Tetragonal AgAlPbTe4 from first principles

This crystal was modelled from AgAlSnTe4 (I-4; itself a constructed crystal) by replacing Sn by Pb.

r2SCAN: meta-GGA DFT (VASP), gave the structure
PBEsol: plane-wave DFT (GPAW), relaxed for itself
MACE-MPA-0: machine-learned potential, relaxed for itself
optB88-vdW: plane-wave DFT (VASP), at the r2SCAN geometry

Computing times, on virtual CPUs of a shared Intel Xeon server
Method | k-points | One run
r2SCAN (VASP) | 8×8×8 | not given
r2SCAN (GPAW) | 8×8×8 | 5.8 min on 8 CPUs
PBEsol (GPAW) | 8×8×8 | 3 min on 4 CPUs
optB88-vdW (VASP) | 8×8×8 | not given
MS2 (VASP) | 8×8×8 | not given
HSE06 (VASP) | 8×8×8 | not given
MACE-MPA-0 | n/a | under 1 s on 1 CPU
One run is the wall time to compute the 7-atom cell from scratch, at fixed geometry with those k-points, plus any analysis of its bands, orbitals and charges, which differs between methods. HSE06 (VASP) takes its exact exchange from every second k-point along each axis.

The density of states is a broadened average over interpolated bands, and can be 20% or more from the value at the Fermi level itself.

{"space_group": "I-4 (No. 82)", "abc_angstrom": [6.369, 6.369, 12.029], "angles": [90, 90, 90], "sites": [["Al", "2d", 0.5, 0, 0.25], ["Ag", "2a", 0, 0, 0], ["Pb", "2b", 0, 0, 0.5], ["Te", "8g", 0.2505, 0.2635, 0.3556]]}

At 0 K, MACE-MPA-0 finds no imaginary vibration in a supercell of 56 atoms.

Method | Formation energy (eV/atom) | Volume per atom (Å³) | Bulk modulus (GPa) | Density of states at E_F (states/eV per atom)
r2SCAN | −0.273 | 34.86 | n/a | 0.09
PBEsol | −0.139 | 32.52 | n/a | 0.17
MACE-MPA-0 | −0.218 | 35.57 | 20 | n/a
optB88-vdW | n/a | n/a | n/a | 0.16

It has no band gap in r2SCAN, and the states at the Fermi level are mainly Te p.